Relaxed crystal structures

MgO (Pm-3m), relaxed in HSE06:
{"group": "Pm-3m", "cell": {"a": 2.619}, "sites": [["Mg", "1a", 0, 0, 0], ["O", "1b", 0.5, 0.5, 0.5]]}

MgZnO2 (I41/amd), relaxed in HSE06:
{"group": "I4_1/amd", "origin": 1, "cell": {"a": 4.231, "c": 8.509}, "sites": [["Mg", "4a", 0, 0, 0], ["Zn", "4b", 0, 0, 0.5], ["O", "8e", 0, 0, 0.246]]}

Mg2SnO4 (Cmmm), relaxed in HSE06:
{"group": "Cmmm", "cell": {"a": 6.034, "b": 8.74, "c": 3.082}, "sites": [["Sn", "2a", 0, 0, 0], ["Mg", "4f", 0.25, 0.25, 0.5], ["O", "4h", 0.2254, 0, 0.5], ["O", "4i", 0, 0.2335, 0]]}

Mg3In2O6 (C2/m), relaxed in HSE06:
{"group": "C2/m", "cell": {"a": 5.366, "b": 9.207, "c": 5.348, "beta": 109.77}, "sites": [["In", "4g", 0, 0.1686, 0], ["Mg", "2c", 0, 0, 0.5], ["Mg", "4h", 0, 0.6588, 0.5], ["O", "4i", 0.2342, 0, 0.2761], ["O", "8j", 0.2725, 0.32, 0.2659]]}

Mg3Ga2O6 (C2/m), relaxed in HSE06:
{"group": "C2/m", "cell": {"a": 5.141, "b": 8.865, "c": 5.041, "beta": 110.1}, "sites": [["Ga", "4g", 0, 0.1701, 0], ["Mg", "2c", 0, 0, 0.5], ["Mg", "4h", 0, 0.657, 0.5], ["O", "4i", 0.2222, 0, 0.2529], ["O", "8j", 0.2679, 0.3174, 0.2461]]}
